Relaxed structures from a DFT study of the Σ11 (113)[1-10] symmetric tilt grain boundary in L12 Al3Sc

They can include metastable forms and reference structures, such as a clean host or a free molecule. Learned potentials proposed many of the starting structures, and made any amorphous part.

One form of the boundary (66 Al and 22 Sc atoms), relaxed in r2SCAN:
88
Lattice="5.7793 0 0 2.8897 9.5839 0 0 0 27.6791" pbc="T T T"
Al 2.888 1.74 0.412
Al 5.781 1.74 0.412
Sc 7.224 6.535 0.428
Al 4.335 6.534 0.454
Sc 4.335 9.171 1.649
Al 2.88 4.393 1.711
Al 5.789 4.393 1.711
Al 7.224 9.118 1.705
Sc 4.335 2.186 2.793
Al 1.445 2.18 2.878
Al 2.9 7.011 2.909
Al 5.769 7.011 2.909
Al 0.033 0.019 4.263
Al 2.857 0.019 4.263
Sc 1.445 4.75 4.263
Al 4.335 4.879 4.263
Al 1.445 2.18 5.649
Al 2.9 7.011 5.618
Al 5.769 7.011 5.618
Sc 4.335 2.186 5.734
Al 2.88 4.393 6.816
Al 5.789 4.393 6.816
Al 7.224 9.118 6.822
Sc 4.335 9.171 6.878
Al 2.888 1.74 8.115
Al 5.781 1.74 8.115
Al 4.335 6.534 8.073
Sc 7.224 6.535 8.099
Al 1.445 3.919 9.312
Sc 4.335 3.924 9.305
Al 2.887 8.71 9.332
Al 5.782 8.71 9.332
Sc 1.445 1.306 10.569
Al 4.335 1.313 10.576
Al 2.89 6.093 10.567
Al 5.779 6.093 10.567
Al 2.89 3.491 11.799
Al 5.779 3.491 11.799
Al 4.335 8.271 11.791
Sc 7.224 8.278 11.798
Al 2.887 0.874 13.035
Al 5.782 0.874 13.035
Sc 4.335 5.66 13.062
Al 7.224 5.665 13.054
Sc 1.445 3.049 14.267
Al 4.335 3.05 14.294
Al 2.888 7.844 14.251
Al 5.781 7.844 14.251
Sc 4.335 0.412 15.488
Al 1.445 0.466 15.545
Al 2.88 5.191 15.55
Al 5.789 5.191 15.55
Sc 4.335 7.397 16.632
Al 2.9 2.573 16.749
Al 5.769 2.573 16.749
Al 7.224 7.404 16.717
Al 4.335 4.705 18.103
Sc 7.224 4.833 18.103
Al 5.812 9.565 18.103
Al 8.636 9.565 18.103
Al 2.9 2.573 19.457
Al 5.769 2.573 19.457
Al 7.224 7.404 19.489
Sc 4.335 7.397 19.574
Sc 4.335 0.412 20.718
Al 1.445 0.466 20.661
Al 2.88 5.191 20.656
Al 5.789 5.191 20.656
Sc 1.445 3.049 21.939
Al 4.335 3.05 21.912
Al 2.888 7.844 21.955
Al 5.781 7.844 21.955
Sc 4.335 5.66 23.144
Al 2.887 0.874 23.171
Al 5.782 0.874 23.171
Al 7.224 5.665 23.152
Al 2.89 3.491 24.407
Al 5.779 3.491 24.407
Al 4.335 8.271 24.415
Sc 7.224 8.278 24.408
Sc 1.445 1.306 25.637
Al 4.335 1.313 25.63
Al 2.89 6.093 25.639
Al 5.779 6.093 25.639
Al 1.445 3.919 26.894
Sc 4.335 3.924 26.901
Al 2.887 8.71 26.874
Al 5.782 8.71 26.874

One form of the boundary (66 Al and 22 Sc atoms), relaxed in r2SCAN:
88
Lattice="5.7793 0 0 2.8897 9.5839 0 0 0 27.6419" pbc="T T T"
Al 2.894 3.683 0.919
Al 5.775 3.683 0.919
Sc 4.335 8.484 0.946
Al 7.224 8.463 0.945
Sc 4.335 1.494 2.143
Al 1.445 1.502 2.169
Al 2.893 6.305 2.16
Al 5.776 6.305 2.16
Sc 1.445 4.139 3.351
Al 4.335 4.084 3.412
Al 2.915 8.929 3.466
Al 5.754 8.929 3.466
Al 2.863 1.929 4.617
Al 5.806 1.929 4.617
Sc 4.335 6.696 4.624
Al 7.224 6.69 4.66
Al 2.874 4.507 5.833
Al 5.795 4.507 5.833
Sc 7.224 9.293 5.899
Sc 4.335 9.531 6.269
Al 2.896 7.01 7.108
Al 5.773 7.01 7.108
Al 2.944 2.188 7.319
Al 5.725 2.188 7.319
Al 1.445 4.708 8.332
Sc 4.335 4.594 8.419
Al 2.821 9.312 8.644
Al 5.848 9.312 8.644
Sc 1.445 1.996 9.792
Al 4.335 1.98 9.784
Al 2.871 6.78 9.825
Al 5.798 6.78 9.825
Al 2.896 4.178 10.982
Al 5.773 4.178 10.982
Al 4.335 8.942 11.037
Sc 7.224 8.975 11.109
Al 2.887 1.562 12.277
Al 5.782 1.562 12.277
Sc 4.335 6.332 12.288
Al 7.224 6.332 12.254
Sc 1.445 3.733 13.485
Al 4.335 3.719 13.487
Al 2.896 8.52 13.52
Al 5.773 8.52 13.52
Al 2.894 5.901 14.74
Al 5.775 5.901 14.74
Al 1.445 1.12 14.766
Sc 4.335 1.1 14.767
Al 2.893 3.279 15.981
Al 5.776 3.279 15.981
Sc 4.335 8.09 15.964
Al 7.224 8.082 15.99
Sc 7.224 5.445 17.172
Al 4.335 5.5 17.233
Al 2.915 0.655 17.287
Al 5.754 0.655 17.287
Sc 4.335 2.888 18.445
Al 2.863 7.655 18.438
Al 5.806 7.655 18.438
Al 1.445 2.894 18.481
Sc 1.445 0.291 19.72
Al 2.874 5.077 19.654
Al 5.795 5.077 19.654
Sc 4.335 0.053 20.09
Al 2.896 2.574 20.929
Al 5.773 2.574 20.929
Al 2.944 7.396 21.14
Al 5.725 7.396 21.14
Al 7.224 4.876 22.153
Sc 4.335 4.99 22.24
Al 2.821 0.272 22.465
Al 5.848 0.272 22.465
Al 2.871 2.804 23.646
Al 5.798 2.804 23.646
Al 4.335 7.604 23.605
Sc 7.224 7.588 23.613
Al 2.896 5.406 24.803
Al 5.773 5.406 24.803
Sc 1.445 0.609 24.93
Al 4.335 0.642 24.858
Al 1.445 3.252 26.075
Sc 4.335 3.252 26.109
Al 2.887 8.022 26.098
Al 5.782 8.022 26.098
Al 2.896 1.064 27.341
Al 5.773 1.064 27.341
Al 4.335 5.865 27.308
Sc 7.224 5.851 27.306

One form of the boundary (60 Al and 20 Sc atoms), relaxed in r2SCAN:
80
Lattice="5.7793 0 0 2.8897 9.5839 0 0 0 25.1668" pbc="T T T"
Sc 2.89 7.487 1.005
Al 1.44 2.677 1.068
Al 4.339 2.677 1.068
Al 5.779 7.477 1.07
Sc 2.89 0.494 2.257
Al 5.779 0.495 2.304
Al 4.317 5.303 2.276
Al 7.242 5.303 2.276
Al 2.89 3.01 3.586
Sc 5.779 3.167 3.564
Al 4.286 7.917 3.58
Al 7.273 7.917 3.58
Al 5.779 5.885 4.615
Sc 2.89 5.542 4.728
Al 1.392 0.82 4.763
Al 4.387 0.82 4.763
Al 1.455 3.325 6.122
Al 4.324 3.325 6.122
Al 5.779 8.298 6.138
Sc 2.89 8.197 6.292
Sc 5.779 5.59 7.417
Al 1.473 0.816 7.461
Al 4.306 0.816 7.461
Al 2.89 5.639 7.571
Al 5.779 2.976 8.632
Sc 2.89 2.998 8.683
Al 4.349 7.773 8.702
Al 7.21 7.773 8.702
Al 2.89 0.372 9.913
Sc 5.779 0.364 9.917
Al 4.348 5.158 9.919
Al 7.211 5.158 9.919
Al 1.452 2.539 11.139
Al 4.327 2.539 11.139
Al 2.89 7.34 11.165
Sc 5.779 7.344 11.166
Sc 2.89 4.712 12.409
Al 5.779 4.728 12.397
Al 4.332 9.512 12.392
Al 7.227 9.512 12.392
Sc 5.779 2.097 13.589
Al 2.89 2.107 13.654
Al 4.33 6.907 13.651
Al 7.229 6.907 13.651
Sc 5.779 9.09 14.84
Al 1.427 4.281 14.86
Al 4.352 4.281 14.86
Al 2.89 9.089 14.888
Sc 2.89 6.417 16.147
Al 1.396 1.667 16.163
Al 4.383 1.667 16.163
Al 5.779 6.574 16.17
Al 2.89 3.698 17.198
Sc 5.779 4.042 17.312
Al 4.282 8.764 17.346
Al 7.277 8.764 17.346
Al 2.89 1.286 18.721
Al 4.345 6.259 18.705
Al 7.214 6.259 18.705
Sc 5.779 1.387 18.876
Sc 2.89 3.994 20
Al 4.363 8.768 20.044
Al 7.196 8.768 20.044
Al 5.779 3.945 20.155
Al 2.89 6.607 21.215
Al 1.459 1.81 21.286
Al 4.32 1.81 21.286
Sc 5.779 6.585 21.266
Al 1.458 4.426 22.502
Al 4.321 4.426 22.502
Sc 2.89 9.22 22.501
Al 5.779 9.212 22.497
Sc 2.89 2.24 23.75
Al 5.779 2.244 23.749
Al 4.342 7.045 23.722
Al 7.217 7.045 23.722
Al 1.442 0.072 24.975
Al 4.337 0.072 24.975
Al 2.89 4.856 24.98
Sc 5.779 4.872 24.993

The boundary's supercell (132 Al and 44 Sc atoms), relaxed in r2SCAN:
176
Lattice="11.5587 0 0 -2.8897 9.5839 0 0 0 27.6791" pbc="T T T"
Al -0.002 1.744 0.411
Al 2.89 1.745 0.412
Al 5.778 1.745 0.411
Al 8.67 1.745 0.411
Sc 1.444 6.543 0.426
Sc 7.223 6.543 0.427
Al -1.446 6.54 0.455
Al 4.334 6.541 0.453
Sc -1.447 9.179 1.648
Sc 4.334 9.18 1.645
Al 0.01 4.401 1.711
Al 2.881 4.401 1.712
Al 5.788 4.4 1.712
Al 8.66 4.401 1.711
Al 1.444 9.125 1.701
Al 7.224 9.125 1.701
Sc 4.336 2.193 2.788
Sc 10.115 2.195 2.788
Al 1.446 2.188 2.881
Al 7.226 2.188 2.879
Al -0.01 7.021 2.909
Al 2.898 7.021 2.908
Al 5.769 7.022 2.91
Al 8.676 7.019 2.909
Al 0.031 0.024 4.263
Al 2.859 0.026 4.262
Al 5.813 0.026 4.262
Al 8.639 0.025 4.261
Sc 1.445 4.759 4.262
Sc 7.224 4.759 4.262
Al -1.444 4.888 4.262
Al 4.336 4.888 4.261
Al 1.445 2.188 5.644
Al 7.224 2.189 5.644
Al -0.009 7.021 5.615
Al 2.898 7.021 5.614
Al 5.772 7.02 5.615
Al 8.676 7.023 5.614
Sc 4.336 2.198 5.735
Sc 10.114 2.195 5.736
Al 0.01 4.401 6.813
Al 2.88 4.402 6.815
Al 5.79 4.401 6.815
Al 8.66 4.401 6.814
Al 1.445 9.126 6.821
Al 7.225 9.126 6.822
Sc -1.444 9.181 6.877
Sc 4.335 9.181 6.877
Al 0 1.746 8.112
Al 2.891 1.747 8.112
Al 5.78 1.747 8.112
Al 8.67 1.747 8.113
Al -1.445 6.542 8.07
Sc 1.445 6.545 8.098
Al 4.335 6.542 8.07
Sc 7.225 6.544 8.098
Al 1.445 3.924 9.311
Sc 4.335 3.929 9.303
Al 7.225 3.924 9.312
Sc 10.115 3.929 9.303
Al 0.004 8.717 9.328
Al 2.887 8.716 9.328
Al 5.784 8.716 9.328
Al 8.667 8.716 9.329
Sc 1.446 1.308 10.566
Al 4.336 1.313 10.574
Sc 7.226 1.307 10.566
Al 10.115 1.311 10.574
Al -0.002 6.094 10.565
Al 2.892 6.094 10.565
Al 5.778 6.094 10.565
Al 8.671 6.093 10.565
Al -0.001 3.492 11.799
Al 2.893 3.492 11.799
Al 5.778 3.491 11.8
Al 8.672 3.491 11.8
Al -1.444 8.273 11.789
Sc 1.445 8.278 11.797
Al 4.336 8.273 11.789
Sc 7.225 8.277 11.797
Al 0.005 0.869 13.035
Al 2.887 0.87 13.034
Al 5.785 0.869 13.034
Al 8.667 0.869 13.035
Sc -1.445 5.656 13.061
Al 1.446 5.661 13.051
Sc 4.335 5.657 13.061
Al 7.224 5.661 13.053
Sc 1.446 3.041 14.266
Al 4.335 3.043 14.293
Sc 7.225 3.041 14.266
Al 10.115 3.044 14.295
Al -0.001 7.839 14.251
Al 2.891 7.839 14.25
Al 5.779 7.839 14.252
Al 8.671 7.84 14.251
Sc 4.335 0.404 15.484
Sc 10.116 0.405 15.487
Al 1.445 0.459 15.541
Al 7.225 0.459 15.54
Al 0.009 5.183 15.551
Al 2.881 5.184 15.551
Al 5.788 5.183 15.551
Al 8.659 5.183 15.551
Sc -1.446 7.389 16.628
Sc 4.333 7.391 16.628
Al -0.007 2.565 16.749
Al 2.9 2.562 16.749
Al 5.771 2.563 16.748
Al 8.679 2.563 16.749
Al 1.443 7.396 16.718
Al 7.223 7.396 16.72
Al 4.333 4.696 18.1
Al 10.113 4.696 18.101
Sc 1.445 4.825 18.102
Sc 7.224 4.825 18.102
Al 0.03 9.559 18.101
Al 2.856 9.558 18.101
Al 5.81 9.558 18.102
Al 8.638 9.56 18.102
Al -0.007 2.561 19.453
Al 2.897 2.564 19.455
Al 5.771 2.563 19.453
Al 8.678 2.563 19.454
Al 1.445 7.395 19.483
Al 7.224 7.396 19.484
Sc -1.445 7.389 19.575
Sc 4.333 7.386 19.575
Sc 4.334 0.403 20.716
Sc 10.113 0.403 20.716
Al 1.444 0.458 20.662
Al 7.224 0.458 20.661
Al 0.009 5.183 20.654
Al 2.879 5.183 20.655
Al 5.789 5.182 20.654
Al 8.659 5.183 20.653
Sc 1.444 3.04 21.938
Al 4.334 3.042 21.909
Sc 7.224 3.039 21.937
Al 10.114 3.042 21.91
Al -0.001 7.837 21.952
Al 2.889 7.837 21.952
Al 5.778 7.837 21.952
Al 8.669 7.838 21.952
Sc -1.446 5.655 23.143
Sc 4.334 5.655 23.143
Al 0.002 0.868 23.168
Al 2.885 0.868 23.168
Al 5.782 0.868 23.167
Al 8.665 0.867 23.167
Al 1.444 5.66 23.152
Al 7.224 5.66 23.151
Al -0.002 3.491 24.404
Al 2.891 3.49 24.404
Al 5.777 3.49 24.404
Al 8.671 3.49 24.405
Al -1.446 8.273 24.413
Sc 1.443 8.277 24.406
Al 4.333 8.271 24.414
Sc 7.223 8.276 24.405
Sc 1.444 1.307 25.637
Al 4.333 1.311 25.629
Sc 7.224 1.306 25.636
Al 10.113 1.311 25.629
Al -0.003 6.093 25.639
Al 2.891 6.092 25.639
Al 5.776 6.092 25.639
Al 8.67 6.092 25.639
Al 1.445 3.923 26.892
Sc 4.334 3.927 26.901
Al 7.223 3.923 26.891
Sc 10.114 3.928 26.901
Al 0.002 8.715 26.874
Al 2.884 8.715 26.873
Al 5.782 8.714 26.873
Al 8.664 8.715 26.875

The cleaved cell (66 Al and 22 Sc atoms), relaxed in r2SCAN:
88
Lattice="5.7793 0 0 2.8897 9.5839 0 0 0 40.6791" pbc="T T F"
Sc 1.445 4.728 7.26
Al 4.334 4.985 7.312
Al 5.863 9.556 7.357
Al 8.585 9.556 7.357
Al 1.445 2.104 8.317
Sc 4.334 2.246 8.418
Al 2.863 6.99 8.386
Al 5.806 6.99 8.386
Al 2.89 4.364 9.697
Al 5.779 4.364 9.697
Sc 4.334 9.12 9.749
Al 7.224 9.151 9.755
Al 2.878 1.756 10.91
Al 5.791 1.756 10.91
Al 4.334 6.511 10.881
Sc 7.224 6.516 10.977
Al 1.445 3.926 12.195
Sc 4.334 3.927 12.181
Al 2.897 8.701 12.189
Al 5.771 8.701 12.189
Sc 1.445 1.316 13.404
Al 4.334 1.311 13.401
Al 2.895 6.097 13.425
Al 5.773 6.097 13.425
Sc 7.224 8.284 14.647
Al 2.892 3.489 14.655
Al 5.777 3.489 14.655
Al 4.334 8.285 14.656
Al 2.888 0.883 15.88
Al 5.781 0.883 15.88
Sc 4.334 5.663 15.922
Al 7.224 5.668 15.9
Sc 1.445 3.053 17.119
Al 4.334 3.052 17.146
Al 2.89 7.852 17.104
Al 5.779 7.852 17.104
Sc 4.334 0.42 18.338
Al 1.445 0.47 18.396
Al 2.88 5.196 18.402
Al 5.789 5.196 18.402
Sc 4.334 7.403 19.484
Al 2.896 2.579 19.599
Al 5.773 2.579 19.599
Al 7.224 7.412 19.57
Al 4.334 4.71 20.949
Sc 7.224 4.84 20.953
Al 5.814 9.574 20.953
Al 8.635 9.574 20.953
Al 2.897 2.581 22.306
Al 5.772 2.581 22.306
Al 7.224 7.412 22.341
Sc 4.334 7.401 22.423
Al 1.445 0.469 23.514
Al 2.88 5.199 23.506
Al 5.789 5.199 23.506
Sc 4.334 0.422 23.566
Sc 1.445 3.053 24.78
Al 4.334 3.054 24.766
Al 2.89 7.857 24.811
Al 5.778 7.857 24.811
Al 2.887 0.88 26.024
Al 5.782 0.88 26.024
Sc 4.334 5.667 25.99
Al 7.224 5.677 25.987
Al 2.882 3.495 27.252
Al 5.787 3.495 27.252
Al 4.334 8.28 27.282
Sc 7.224 8.292 27.273
Sc 1.445 1.319 28.502
Al 4.334 1.32 28.479
Al 2.88 6.088 28.478
Al 5.789 6.088 28.478
Sc 4.334 3.909 29.696
Al 1.445 3.903 29.795
Al 2.877 8.731 29.764
Al 5.791 8.731 29.764
Al 4.334 6.541 30.915
Sc 7.224 6.512 30.928
Al 2.892 1.756 30.979
Al 5.777 1.756 30.979
Al 2.916 4.382 32.286
Al 5.753 4.382 32.286
Sc 4.334 9.22 32.251
Al 7.224 9.078 32.365
Al 2.977 6.949 33.312
Al 5.692 6.949 33.312
Sc 4.334 2.12 33.419
Al 1.445 2.375 33.359
